Relaxed structures from a DFT study of these cases:
- bis(ethylcyclopentadienyl)ruthenium adsorbed on a full inhibitor layer of trimethoxy(propyl)silane (bound by Si(nPr)(OMe)3 → SiC5H13O2* + CH2O* + ½ H2; 2.0 per nm²) on bare Mo(110)
- the reaction Ru(EtCp)2 → C14H17Ru* + H* (by C-H scission; Ru(EtCp)2 = bis(ethylcyclopentadienyl)ruthenium) at a full inhibitor layer of trimethoxy(propyl)silane (bound by Si(nPr)(OMe)3 → SiC5H13O2* + CH2O* + ½ H2; 2.0 per nm²) on bare Mo(110)
- the reaction [C5H13O2Si]* + Ru(EtCp)2 → EtCp* + [C5H13O2Si]Ru(EtCp)* (Ru(EtCp)2 = bis(ethylcyclopentadienyl)ruthenium) at a full inhibitor layer of trimethoxy(propyl)silane (bound by Si(nPr)(OMe)3 → SiC5H13O2* + CH2O* + ½ H2; 2.0 per nm²) on bare Mo(110)
- bis(ethylcyclopentadienyl)ruthenium adsorbed on a full inhibitor layer of trimethoxy(propyl)silane (bound by Si(nPr)(OMe)3 → SiC5H13O2* + CH2O* + ½ H2; 2.0 per nm²), less one molecule per cell, on bare Mo(110)
- the reaction Ru(EtCp)2 → C14H17Ru* + H* (by C-H scission; Ru(EtCp)2 = bis(ethylcyclopentadienyl)ruthenium) at a full inhibitor layer of trimethoxy(propyl)silane (bound by Si(nPr)(OMe)3 → SiC5H13O2* + CH2O* + ½ H2; 2.0 per nm²), less one molecule per cell, on bare Mo(110)

They can include metastable forms and reference structures, such as a clean host or a free molecule. Learned potentials proposed many of the starting structures, and made any amorphous part.

A slab (C26H48Mo88O6RuSi2), relaxed in r2SCAN+rVV10 with the first 44 atoms held:
171
Lattice="12.9631 0 0 -6.1003 11.8623 0 0 0 27.5" pbc="T T F"
Mo 6.482 0 6
Mo 9.15 0.539 6
Mo 11.819 1.078 6
Mo 1.525 1.618 6
Mo 4.194 2.157 6
Mo 6.863 2.696 6
Mo 9.532 3.235 6
Mo -0.762 3.774 6
Mo 1.906 4.314 6
Mo 4.575 4.853 6
Mo 7.244 5.392 6
Mo -3.05 5.931 6
Mo -0.381 6.47 6
Mo 2.288 7.01 6
Mo 4.957 7.549 6
Mo 7.625 8.088 6
Mo -2.669 8.627 6
Mo 0 9.166 6
Mo 2.669 9.706 6
Mo 5.338 10.245 6
Mo -4.957 10.784 6
Mo -2.288 11.323 6
Mo 0 0 8.223
Mo 2.669 0.539 8.223
Mo 5.338 1.078 8.223
Mo 8.007 1.618 8.223
Mo 10.676 2.157 8.223
Mo 0.381 2.696 8.223
Mo 3.05 3.235 8.223
Mo 5.719 3.774 8.223
Mo 8.388 4.314 8.223
Mo -1.906 4.853 8.223
Mo 0.763 5.392 8.223
Mo 3.431 5.931 8.223
Mo 6.1 6.47 8.223
Mo 8.769 7.01 8.223
Mo -1.525 7.549 8.223
Mo 1.144 8.088 8.223
Mo 3.813 8.627 8.223
Mo 6.482 9.166 8.223
Mo -3.813 9.706 8.223
Mo -1.144 10.245 8.223
Mo 1.525 10.784 8.223
Mo 4.194 11.323 8.223
Mo 11.824 1.093 10.434
Mo 4.191 2.153 10.437
Mo 7.202 5.405 10.435
Mo -0.399 6.48 10.41
Mo -2.656 8.635 10.429
Mo 2.691 9.685 10.45
Mo 5.345 10.272 10.449
Mo 9.154 0.544 10.486
Mo 1.519 1.605 10.468
Mo 6.876 2.699 10.478
Mo 9.533 3.23 10.483
Mo -0.763 3.764 10.466
Mo 1.909 4.304 10.456
Mo 4.563 4.846 10.466
Mo 9.891 5.923 10.456
Mo 2.291 6.993 10.455
Mo 4.955 7.565 10.478
Mo 7.647 8.098 10.456
Mo 0.012 9.186 10.464
Mo -4.963 10.776 10.494
Mo -2.299 11.315 10.468
Mo 0.409 11.857 10.457
Mo 5.279 1.115 12.548
Mo -1.526 7.581 12.527
Mo -0.018 0.038 12.65
Mo 0.42 2.73 12.634
Mo 3.028 3.197 12.623
Mo 8.424 4.319 12.643
Mo 0.717 5.419 12.561
Mo 3.457 5.914 12.648
Mo 6.098 6.449 12.558
Mo 8.77 7.004 12.577
Mo 1.113 8.076 12.591
Mo 3.826 8.619 12.555
Mo -1.131 10.194 12.639
Mo 4.208 11.32 12.559
Mo 2.666 0.501 12.661
Mo 7.989 1.617 12.736
Mo 10.69 2.165 12.656
Mo 5.763 3.798 12.658
Mo -1.879 4.913 12.662
Mo -3.773 9.659 12.664
Mo 1.545 10.776 12.692
Mo 6.502 9.213 12.761
H 5.663 8.333 14.204
C 1.492 4.195 14.328
O 2.893 4.474 14.263
O 0.274 10.534 14.369
C 1.185 9.474 14.468
H 0.968 5.187 14.571
H 0.671 8.48 14.636
Ru -5.223 10.514 14.691
O 10.361 2.392 14.845
O 5.771 3.614 14.824
H 3.396 0.378 14.922
Si 5.893 1.914 14.863
Si 9.615 3.965 14.875
O -1.828 4.831 14.918
O 7.596 1.585 14.985
C 6.239 8.983 15.074
H 1.262 3.587 15.211
H -0.84 6.588 15.293
H 1.925 9.627 15.257
H 11.711 0.988 15.423
H 1.007 1.533 15.449
H 6.628 5.359 15.435
H 9.043 0.227 15.49
C -3.542 11.79 15.459
H 7.681 7.331 15.563
H -1.52 9.955 15.564
H 4.459 10.276 15.594
C -1.667 6.004 15.708
H -2.573 6.617 15.679
C 1.319 0.564 15.797
C 11.263 1.894 15.83
C 5.84 4.683 15.762
H 4.882 5.207 15.767
C 8.145 0.662 15.93
C 6.84 7.919 15.905
H -2.597 8.631 15.937
C 5.13 9.49 15.918
H -0.922 2.634 16.042
H 1.331 11.729 16.148
H 3.265 2.299 16.21
C -3.455 10.554 16.188
C -2.287 9.624 16.267
C 5.251 1.519 16.604
H 5.067 0.44 16.666
H 8.136 3.338 16.679
C 9.021 3.984 16.696
H -1.439 5.721 16.74
C -5.468 11.584 16.703
H 10.725 1.656 16.752
H 6.069 4.3 16.757
H 8.406 1.189 16.853
C -4.657 10.436 16.927
C 3.993 2.288 17.025
H 7.998 5.874 16.968
C 6.181 7.844 17.093
C 5.117 8.829 17.113
H 6.522 11.752 17.136
H 4.241 3.338 17.193
H 6.059 1.719 17.323
H 9.78 3.416 17.25
H 2.539 9.972 17.294
C 8.687 5.232 17.514
H -4.928 9.596 17.547
H 9.583 5.831 17.686
H -0.83 8.862 17.681
C -1.698 9.527 17.677
H 6.414 7.186 17.922
H 3.732 11.122 17.899
H -1.376 10.503 18.046
H 3.06 0.68 18.145
C 3.222 10.18 18.12
C 3.357 1.721 18.288
C 4.224 9.049 18.292
H -2.431 9.132 18.385
H 3.691 8.116 18.514
H 2.467 2.285 18.576
H 7.151 4.305 18.747
C 8.081 4.868 18.866
H 2.623 10.323 19.021
H 4.062 1.754 19.124
H 4.846 9.239 19.176
H 8.767 4.242 19.444
H 7.861 5.757 19.463

A slab (C26H48Mo88O6RuSi2), relaxed in r2SCAN+rVV10 with the first 44 atoms held:
171
Lattice="12.9631 0 0 -6.1003 11.8623 0 0 0 27.5" pbc="T T F"
Mo 6.482 0 6
Mo 9.15 0.539 6
Mo 11.819 1.078 6
Mo 1.525 1.618 6
Mo 4.194 2.157 6
Mo 6.863 2.696 6
Mo 9.532 3.235 6
Mo -0.762 3.774 6
Mo 1.906 4.314 6
Mo 4.575 4.853 6
Mo 7.244 5.392 6
Mo -3.05 5.931 6
Mo -0.381 6.47 6
Mo 2.288 7.01 6
Mo 4.957 7.549 6
Mo 7.625 8.088 6
Mo -2.669 8.627 6
Mo 0 9.166 6
Mo 2.669 9.706 6
Mo 5.338 10.245 6
Mo -4.957 10.784 6
Mo -2.288 11.323 6
Mo 0 0 8.223
Mo 2.669 0.539 8.223
Mo 5.338 1.078 8.223
Mo 8.007 1.618 8.223
Mo 10.676 2.157 8.223
Mo 0.381 2.696 8.223
Mo 3.05 3.235 8.223
Mo 5.719 3.774 8.223
Mo 8.388 4.314 8.223
Mo -1.906 4.853 8.223
Mo 0.763 5.392 8.223
Mo 3.431 5.931 8.223
Mo 6.1 6.47 8.223
Mo 8.769 7.01 8.223
Mo -1.525 7.549 8.223
Mo 1.144 8.088 8.223
Mo 3.813 8.627 8.223
Mo 6.482 9.166 8.223
Mo -3.813 9.706 8.223
Mo -1.144 10.245 8.223
Mo 1.525 10.784 8.223
Mo 4.194 11.323 8.223
Mo 6.502 0.001 10.45
Mo 11.815 1.089 10.432
Mo 4.187 2.16 10.428
Mo 1.905 4.309 10.445
Mo 7.212 5.401 10.426
Mo 9.9 5.922 10.446
Mo -0.392 6.487 10.412
Mo 7.651 8.083 10.438
Mo -2.653 8.629 10.419
Mo 9.155 0.541 10.494
Mo 1.515 1.607 10.468
Mo 6.877 2.696 10.469
Mo 9.533 3.23 10.488
Mo -0.763 3.766 10.464
Mo 4.564 4.851 10.473
Mo 2.305 7.014 10.474
Mo 4.954 7.557 10.482
Mo 0.016 9.192 10.46
Mo 2.689 9.693 10.458
Mo 5.337 10.257 10.47
Mo -4.96 10.77 10.479
Mo -2.303 11.318 10.463
Mo 5.262 1.122 12.546
Mo -1.532 7.59 12.523
Mo 2.657 0.531 12.641
Mo 0.415 2.745 12.623
Mo 3.021 3.207 12.633
Mo 5.768 3.786 12.63
Mo 8.431 4.315 12.629
Mo 0.729 5.437 12.558
Mo 6.136 6.469 12.591
Mo 8.768 7.012 12.569
Mo 1.12 8.094 12.603
Mo -1.16 10.193 12.621
Mo 4.213 11.304 12.578
Mo -0.026 0.057 12.673
Mo 7.993 1.614 12.724
Mo 10.694 2.165 12.672
Mo -1.876 4.921 12.654
Mo 3.453 5.912 12.653
Mo 3.869 8.622 12.719
Mo 6.527 9.146 12.68
Mo -3.793 9.687 12.656
Mo 1.514 10.783 12.676
H 4.528 7.004 13.738
C 1.515 4.184 14.32
O 2.917 4.438 14.294
O 0.153 10.586 14.339
C 1.093 9.561 14.471
H 1.005 5.186 14.552
Ru -5.218 10.737 14.615
H 0.617 8.553 14.652
O 5.817 3.601 14.783
C 6.228 9.297 14.807
Si 5.914 1.905 14.858
O 10.384 2.431 14.865
Si 9.643 4.003 14.858
O -1.79 4.848 14.893
O 7.625 1.599 14.966
H 3.532 0.167 15.134
C 4.795 9.441 15.093
H 4.29 10.408 15.051
H 1.243 3.571 15.189
H -2.147 9.097 15.325
H 1.807 9.771 15.266
H 6.49 5.423 15.362
H -0.6 6.446 15.368
H 9.099 0.285 15.502
H 11.789 1.088 15.469
H 7.65 7.747 15.505
C 6.636 8.123 15.515
H -2.335 6.734 15.568
C -3.448 11.654 15.646
H 1.286 1.567 15.678
C 5.78 4.673 15.707
H 4.775 5.095 15.714
C -1.54 5.995 15.696
C 8.185 0.702 15.925
C 11.315 1.991 15.854
C 1.475 0.547 15.966
H -0.888 2.759 16.029
H 2.335 8.001 16.025
C 4.434 8.425 16.036
H 1.384 11.757 16.145
H 3.321 2.293 16.266
C 5.574 7.653 16.286
C -2.524 9.282 16.34
C -3.534 10.379 16.31
C 5.331 1.569 16.631
H 8.152 3.45 16.685
C 9.018 4.123 16.658
H 6.062 4.325 16.702
H -1.461 5.698 16.747
H 7.957 6.011 16.652
C 3.141 8.175 16.743
H -3.044 8.37 16.65
H 5.188 0.492 16.755
H 8.424 1.241 16.846
H 10.793 1.773 16.79
C -5.461 11.582 16.756
H -0.71 10.339 16.896
H 5.592 6.812 16.966
C -4.774 10.352 16.971
C 4.059 2.302 17.072
H 4.277 3.357 17.244
H 2.729 10.264 17.201
H 6.533 11.832 17.159
H 6.157 1.833 17.308
H 9.782 3.641 17.284
C 8.625 5.451 17.308
H 3.239 7.24 17.305
H -0.71 8.634 17.33
C -1.337 9.529 17.272
H 9.504 6.083 17.442
H 7.793 9.506 17.513
C 2.766 9.3 17.711
H 3.197 0.659 18.198
H 1.79 9.124 18.168
C 3.46 1.709 18.342
H -1.664 9.784 18.283
H 3.51 9.382 18.506
H 2.555 2.241 18.645
H 7.066 4.638 18.594
C 7.965 5.257 18.669
H 7.675 6.213 19.113
H 4.176 1.764 19.167
H 8.644 4.756 19.363
